Relaxed structures from a DFT study of these cases:
- the etch step (*Si)SiF3 + F2(g) → *SiF + SiF4(g) (F2 breaking the last Si-Si back bond; once the site has reacted with 2 F2) on Si0.5Ge0.5(100)-(2×1), with one F on each dimer atom
- the etch step F2(g) → F (on a further Ge) + F (on a further Si), with the surface's Si-Ge and Ge-F parted (the first reaction of F2 near the Si-Si back bond of (*Si)SiF3; once the site has reacted with 2 F2) on Si0.5Ge0.5(100)-(2×1), with one F on each dimer atom

They can include metastable forms and reference structures, such as a clean host or a free molecule. Learned potentials proposed many of the starting structures, and made any amorphous part.

A slab (F14Ge28H16Si28), relaxed in r2SCAN+rVV10 with the first 32 atoms held:
86
Lattice="11.0667 0 0 0 11.0667 0 0 0 25" pbc="T T F"
H 3.6 0.84 6.01
H 9.12 0.84 6.01
H 4.7 1.92 6.02
H 10.26 1.95 6.04
H 0.81 3.58 6.04
H 6.37 3.6 6.02
H 1.93 4.68 6.03
H 7.48 4.72 6.05
H 9.13 6.33 6.04
H 3.58 6.37 6
H 4.72 7.49 6.04
H 10.24 7.5 6.04
H 0.83 9.1 6.05
H 6.34 9.12 6.04
H 1.93 10.23 6.02
H 7.47 10.22 6.02
Ge 2.77 0 6.96
Ge 8.3 0 6.96
Si 0 2.77 6.96
Ge 5.53 2.77 6.96
Ge 2.77 5.53 6.96
Si 8.3 5.53 6.96
Si 0 8.3 6.96
Si 5.53 8.3 6.96
Si 1.38 1.38 8.34
Ge 6.92 1.38 8.34
Si 4.15 4.15 8.34
Ge 9.68 4.15 8.34
Si 1.38 6.92 8.34
Si 6.92 6.92 8.34
Ge 4.15 9.68 8.34
Ge 9.68 9.68 8.34
Si 2.73 2.804 9.661
Si 0.026 5.529 9.723
Ge 5.537 5.532 9.721
Ge 2.75 8.283 9.744
Si 8.271 8.285 9.686
Si 5.55 11.043 9.683
Ge 11.065 0.039 9.767
Ge 8.331 2.747 9.787
Ge 4.095 1.337 10.955
Si 1.4 4.148 11.108
Si 6.914 4.146 11.076
Ge 9.606 6.875 11.066
Si 1.383 9.685 11.078
Ge 6.932 9.69 11.102
Si 9.72 1.416 11.222
Ge 4.197 6.952 11.21
Ge 5.54 2.69 12.329
Ge 11.041 8.313 12.412
Si 2.753 11.055 12.383
Si 0.059 2.803 12.535
Si 8.175 5.513 12.474
Ge 2.756 5.534 12.595
Si 5.581 8.382 12.581
Ge 8.342 11.048 12.597
Si 1.415 1.315 13.813
Ge 4.139 3.931 13.834
Ge 9.703 4.273 13.839
Si 4.114 9.77 13.828
Ge 6.788 1.335 13.921
Si 6.972 6.995 13.887
Si 9.811 9.701 13.93
Ge 1.324 6.967 13.954
F 5.568 4.52 14.787
Ge 8.363 2.721 15.125
Ge 8.885 7.844 15.068
Ge 2.256 8.911 15.07
Si 0.52 10.647 15.105
Si 4.983 0.405 15.174
Ge 3.229 2.117 15.154
Si 10.567 6.062 15.159
F 4.09 6.405 15.521
F 9.596 1.534 15.568
Si 5.633 6.717 15.78
F 5.578 8.239 16.242
F 7.843 3.335 16.645
F 0.305 10.958 16.647
F 5.356 0.016 16.664
F 2.72 2.591 16.745
F 10.881 5.625 16.655
F 8.396 8.143 16.715
F 2.662 8.59 16.731
F 6.163 5.877 16.986
F 8.324 0.033 17.111
F 7.65 10.456 18.157

A slab (F10Ge28H16Si27), relaxed in r2SCAN+rVV10 with the first 32 atoms held:
81
Lattice="11.0667 0 0 0 11.0667 0 0 0 25" pbc="T T F"
H 3.6 0.84 6.01
H 9.12 0.84 6.01
H 4.7 1.92 6.02
H 10.26 1.95 6.04
H 0.81 3.58 6.04
H 6.37 3.6 6.02
H 1.93 4.68 6.03
H 7.48 4.72 6.05
H 9.13 6.33 6.04
H 3.58 6.37 6
H 4.72 7.49 6.04
H 10.24 7.5 6.04
H 0.83 9.1 6.05
H 6.34 9.12 6.04
H 1.93 10.23 6.02
H 7.47 10.22 6.02
Ge 2.77 0 6.96
Ge 8.3 0 6.96
Si 0 2.77 6.96
Ge 5.53 2.77 6.96
Ge 2.77 5.53 6.96
Si 8.3 5.53 6.96
Si 0 8.3 6.96
Si 5.53 8.3 6.96
Si 1.38 1.38 8.34
Ge 6.92 1.38 8.34
Si 4.15 4.15 8.34
Ge 9.68 4.15 8.34
Si 1.38 6.92 8.34
Si 6.92 6.92 8.34
Ge 4.15 9.68 8.34
Ge 9.68 9.68 8.34
Si 5.536 0.004 9.739
Si 2.747 2.79 9.668
Si 0.043 5.517 9.669
Ge 5.538 5.528 9.719
Ge 2.752 8.275 9.742
Si 8.263 8.298 9.678
Ge 11.065 0.038 9.766
Ge 8.323 2.738 9.788
Si 1.34 4.101 11.05
Ge 9.71 6.931 10.968
Ge 4.155 1.454 11.077
Si 6.947 4.178 11.077
Ge 6.898 9.642 11.143
Si 1.416 9.71 11.069
Si 9.695 1.388 11.222
Ge 4.15 6.893 11.209
Si 8.344 5.552 12.318
Ge 11.06 8.349 12.399
Si 2.789 11.061 12.385
Si 0.051 2.755 12.527
Ge 5.563 2.91 12.53
Ge 2.631 5.476 12.519
Si 5.54 8.272 12.618
Ge 8.302 11.039 12.607
Si 1.363 1.223 13.807
Ge 9.726 4.268 13.804
Si 7.068 6.861 13.775
Si 4.116 9.731 13.83
Ge 1.294 6.946 13.923
Si 9.744 9.64 13.924
Ge 6.788 1.364 13.956
Ge 3.888 4.028 13.994
F 6.389 5.71 14.668
Ge 8.388 2.742 15.133
Ge 8.823 7.786 15.101
Ge 2.252 8.864 15.055
Si 0.467 10.562 15.102
Si 4.976 0.38 15.164
Ge 3.15 2.025 15.158
Si 10.558 6.044 15.169
F 4.134 5.125 15.338
F 9.605 1.59 15.668
F 7.825 3.455 16.597
F 10.916 5.582 16.646
F 0.26 10.879 16.643
F 5.377 11.019 16.641
F 8.295 8.236 16.697
F 2.71 8.505 16.695
F 2.649 2.423 16.771

A slab (F10Ge28H16Si27), relaxed in r2SCAN+rVV10 with the first 32 atoms held:
81
Lattice="11.0667 0 0 0 11.0667 0 0 0 25" pbc="T T F"
H 3.6 0.84 6.01
H 9.12 0.84 6.01
H 4.7 1.92 6.02
H 10.26 1.95 6.04
H 0.81 3.58 6.04
H 6.37 3.6 6.02
H 1.93 4.68 6.03
H 7.48 4.72 6.05
H 9.13 6.33 6.04
H 3.58 6.37 6
H 4.72 7.49 6.04
H 10.24 7.5 6.04
H 0.83 9.1 6.05
H 6.34 9.12 6.04
H 1.93 10.23 6.02
H 7.47 10.22 6.02
Ge 2.77 0 6.96
Ge 8.3 0 6.96
Si 0 2.77 6.96
Ge 5.53 2.77 6.96
Ge 2.77 5.53 6.96
Si 8.3 5.53 6.96
Si 0 8.3 6.96
Si 5.53 8.3 6.96
Si 1.38 1.38 8.34
Ge 6.92 1.38 8.34
Si 4.15 4.15 8.34
Ge 9.68 4.15 8.34
Si 1.38 6.92 8.34
Si 6.92 6.92 8.34
Ge 4.15 9.68 8.34
Ge 9.68 9.68 8.34
Si 2.726 2.806 9.661
Si 0.024 5.527 9.734
Ge 5.54 5.528 9.719
Ge 2.75 8.282 9.74
Si 8.277 8.28 9.685
Si 5.55 11.043 9.675
Ge 11.063 0.042 9.767
Ge 8.33 2.753 9.792
Ge 4.09 1.332 10.941
Si 1.403 4.147 11.124
Si 6.913 4.153 11.088
Ge 9.595 6.87 11.087
Si 1.384 9.684 11.071
Ge 6.949 9.701 11.084
Si 9.725 1.424 11.224
Ge 4.192 6.941 11.202
Ge 5.529 2.68 12.312
Si 2.741 0 12.373
Ge 11.057 8.303 12.407
Si 8.134 5.533 12.52
Si 5.57 8.401 12.534
Si 0.053 2.813 12.554
Ge 2.776 5.521 12.615
Ge 8.356 11.048 12.592
Si 1.417 1.319 13.824
Si 4.113 9.774 13.79
Ge 6.793 1.337 13.899
Ge 4.173 3.917 13.858
Ge 9.683 4.283 13.864
Si 6.958 7.107 13.921
Si 9.831 9.693 13.913
Ge 1.328 6.953 13.961
F 5.596 4.449 14.772
Si 5 0.386 15.148
Ge 8.348 2.713 15.14
F 5.962 6.795 15.135
Ge 8.894 7.875 15.107
Ge 2.281 8.901 15.052
Si 0.532 10.636 15.103
Ge 3.242 2.1 15.162
Si 10.564 6.071 15.187
F 9.547 1.51 15.614
F 0.308 10.933 16.646
F 5.418 10.991 16.61
F 7.801 3.327 16.652
F 10.902 5.628 16.676
F 8.402 8.316 16.717
F 2.769 8.552 16.687
F 2.733 2.547 16.761

A slab (F14Ge28H16Si28), relaxed in r2SCAN+rVV10 with the first 32 atoms held:
86
Lattice="11.0667 0 0 0 11.0667 0 0 0 25" pbc="T T F"
H 3.6 0.84 6.01
H 9.12 0.84 6.01
H 4.7 1.92 6.02
H 10.26 1.95 6.04
H 0.81 3.58 6.04
H 6.37 3.6 6.02
H 1.93 4.68 6.03
H 7.48 4.72 6.05
H 9.13 6.33 6.04
H 3.58 6.37 6
H 4.72 7.49 6.04
H 10.24 7.5 6.04
H 0.83 9.1 6.05
H 6.34 9.12 6.04
H 1.93 10.23 6.02
H 7.47 10.22 6.02
Ge 2.77 0 6.96
Ge 8.3 0 6.96
Si 0 2.77 6.96
Ge 5.53 2.77 6.96
Ge 2.77 5.53 6.96
Si 8.3 5.53 6.96
Si 0 8.3 6.96
Si 5.53 8.3 6.96
Si 1.38 1.38 8.34
Ge 6.92 1.38 8.34
Si 4.15 4.15 8.34
Ge 9.68 4.15 8.34
Si 1.38 6.92 8.34
Si 6.92 6.92 8.34
Ge 4.15 9.68 8.34
Ge 9.68 9.68 8.34
Si 2.729 2.803 9.661
Si 0.027 5.528 9.723
Ge 5.536 5.534 9.721
Ge 2.75 8.283 9.744
Si 8.271 8.284 9.687
Si 5.549 11.044 9.682
Ge -0.001 0.039 9.768
Ge 8.332 2.747 9.786
Ge 4.093 1.337 10.956
Si 1.4 4.148 11.109
Si 6.916 4.148 11.074
Ge 9.606 6.872 11.065
Si 1.386 9.686 11.078
Ge 6.93 9.69 11.1
Si 9.722 1.418 11.222
Ge 4.195 6.951 11.213
Ge 5.536 2.697 12.324
Ge 11.041 8.312 12.407
Si 2.756 11.054 12.388
Si 0.061 2.804 12.539
Si 8.18 5.508 12.476
Ge 2.754 5.532 12.599
Si 5.58 8.382 12.58
Ge 8.341 11.051 12.59
Si 1.418 1.316 13.819
Ge 4.139 3.929 13.839
Si 4.115 9.767 13.837
Ge 6.787 1.341 13.907
Ge 9.703 4.268 13.851
Si 6.973 6.992 13.881
Si 9.809 9.702 13.92
Ge 1.316 6.966 13.953
F 5.565 4.517 14.796
Ge 8.351 2.72 15.133
Ge 8.876 7.855 15.068
Ge 2.25 8.908 15.068
Si 0.515 10.646 15.103
Si 4.999 0.403 15.175
Ge 3.236 2.111 15.162
Si 10.559 6.068 15.168
F 4.081 6.405 15.515
F 9.539 1.52 15.637
Si 5.624 6.725 15.766
F 5.562 8.26 16.183
F 7.795 3.373 16.625
F 0.297 10.951 16.645
F 5.418 0.018 16.655
F 2.725 2.593 16.749
F 10.878 5.637 16.664
F 8.376 8.21 16.701
F 2.631 8.578 16.735
F 6.152 5.918 16.993
F 4.495 9.033 18.656
F 5.836 9.169 19.029

A slab (F14Ge28H16Si28), relaxed in r2SCAN+rVV10 with the first 32 atoms held:
86
Lattice="11.0667 0 0 0 11.0667 0 0 0 25" pbc="T T F"
H 3.6 0.84 6.01
H 9.12 0.84 6.01
H 4.7 1.92 6.02
H 10.26 1.95 6.04
H 0.81 3.58 6.04
H 6.37 3.6 6.02
H 1.93 4.68 6.03
H 7.48 4.72 6.05
H 9.13 6.33 6.04
H 3.58 6.37 6
H 4.72 7.49 6.04
H 10.24 7.5 6.04
H 0.83 9.1 6.05
H 6.34 9.12 6.04
H 1.93 10.23 6.02
H 7.47 10.22 6.02
Ge 2.77 0 6.96
Ge 8.3 0 6.96
Si 0 2.77 6.96
Ge 5.53 2.77 6.96
Ge 2.77 5.53 6.96
Si 8.3 5.53 6.96
Si 0 8.3 6.96
Si 5.53 8.3 6.96
Si 1.38 1.38 8.34
Ge 6.92 1.38 8.34
Si 4.15 4.15 8.34
Ge 9.68 4.15 8.34
Si 1.38 6.92 8.34
Si 6.92 6.92 8.34
Ge 4.15 9.68 8.34
Ge 9.68 9.68 8.34
Si 2.729 2.806 9.66
Si 0.027 5.529 9.722
Ge 5.534 5.533 9.721
Ge 2.751 8.28 9.745
Si 8.273 8.283 9.687
Si 5.549 11.045 9.681
Ge 0 0.037 9.768
Ge 8.329 2.749 9.788
Ge 4.093 1.339 10.952
Si 6.909 4.147 11.077
Si 1.4 4.152 11.109
Ge 9.611 6.873 11.068
Si 1.384 9.68 11.08
Ge 6.931 9.69 11.097
Si 9.724 1.419 11.218
Ge 4.193 6.946 11.216
Ge 5.526 2.698 12.331
Ge 11.048 8.305 12.42
Si 2.755 11.055 12.379
Si 0.063 2.807 12.535
Si 8.181 5.508 12.472
Ge 2.746 5.533 12.609
Si 5.582 8.378 12.574
Ge 8.344 11.052 12.585
Si 1.423 1.32 13.81
Ge 9.703 4.269 13.845
Si 4.116 9.767 13.821
Ge 6.792 1.341 13.902
Ge 4.131 3.933 13.853
Si 6.991 7.003 13.877
Si 9.817 9.713 13.917
Ge 1.319 6.963 13.987
F 5.565 4.534 14.785
Ge 8.352 2.722 15.129
Ge 8.886 7.868 15.062
Ge 2.256 8.925 15.07
Si 0.519 10.658 15.1
Si 5.008 0.391 15.163
Ge 3.245 2.091 15.159
Si 10.541 6.065 15.174
F 4.102 6.47 15.399
F 9.537 1.525 15.644
Si 5.633 6.745 15.751
F 5.579 8.264 16.218
F 5.419 0.009 16.645
F 7.785 3.383 16.614
F 0.301 10.963 16.643
F 10.778 5.618 16.679
F 8.379 8.204 16.698
F 2.682 8.677 16.743
F 2.724 2.472 16.775
F 6.084 5.897 16.982
F 2.447 4.842 17.201
F 2.352 6.23 17.428

A slab (F12Ge28H16Si28), relaxed in r2SCAN+rVV10 with the first 32 atoms held:
84
Lattice="11.0667 0 0 0 11.0667 0 0 0 27.5" pbc="T T F"
H 3.6 0.84 6.01
H 9.12 0.84 6.01
H 4.7 1.92 6.02
H 10.26 1.95 6.04
H 0.81 3.58 6.04
H 6.37 3.6 6.02
H 1.93 4.68 6.03
H 7.48 4.72 6.05
H 9.13 6.33 6.04
H 3.58 6.37 6
H 4.72 7.49 6.04
H 10.24 7.5 6.04
H 0.83 9.1 6.05
H 6.34 9.12 6.04
H 1.93 10.23 6.02
H 7.47 10.22 6.02
Ge 2.77 0 6.96
Ge 8.3 0 6.96
Si 0 2.77 6.96
Ge 5.53 2.77 6.96
Ge 2.77 5.53 6.96
Si 8.3 5.53 6.96
Si 0 8.3 6.96
Si 5.53 8.3 6.96
Si 1.38 1.38 8.34
Ge 6.92 1.38 8.34
Si 4.15 4.15 8.34
Ge 9.68 4.15 8.34
Si 1.38 6.92 8.34
Si 6.92 6.92 8.34
Ge 4.15 9.68 8.34
Ge 9.68 9.68 8.34
Si 2.729 2.804 9.66
Si 0.026 5.528 9.723
Ge 5.536 5.533 9.721
Ge 2.75 8.283 9.744
Si 8.271 8.283 9.687
Si 5.549 11.043 9.682
Ge -0.001 0.039 9.767
Ge 8.331 2.748 9.787
Ge 4.092 1.336 10.953
Si 1.4 4.148 11.109
Si 6.915 4.149 11.076
Ge 9.605 6.872 11.068
Si 1.385 9.685 11.078
Ge 6.931 9.689 11.1
Si 9.722 1.418 11.221
Ge 4.196 6.951 11.212
Ge 5.535 2.695 12.323
Ge 11.043 8.311 12.408
Si 2.754 11.055 12.386
Si 0.061 2.804 12.539
Si 8.177 5.51 12.481
Ge 2.753 5.532 12.598
Si 5.58 8.381 12.58
Ge 8.342 11.049 12.589
Si 1.418 1.316 13.818
Ge 4.137 3.928 13.836
Si 4.114 9.768 13.831
Ge 6.788 1.339 13.906
Ge 9.703 4.268 13.851
Si 6.969 6.995 13.89
Si 9.811 9.702 13.919
Ge 1.319 6.966 13.956
F 5.568 4.521 14.784
Ge 8.354 2.716 15.132
Ge 8.879 7.856 15.069
Ge 2.254 8.909 15.069
Si 0.516 10.645 15.102
Si 4.998 0.401 15.171
Ge 3.237 2.11 15.161
Si 10.56 6.067 15.168
F 4.082 6.393 15.523
F 9.542 1.516 15.633
Si 5.624 6.713 15.778
F 5.56 8.236 16.234
F 7.795 3.364 16.625
F 0.298 10.95 16.645
F 5.413 0.014 16.652
F 10.878 5.635 16.664
F 8.388 8.211 16.705
F 2.655 8.59 16.732
F 2.728 2.584 16.751
F 6.161 5.882 16.986
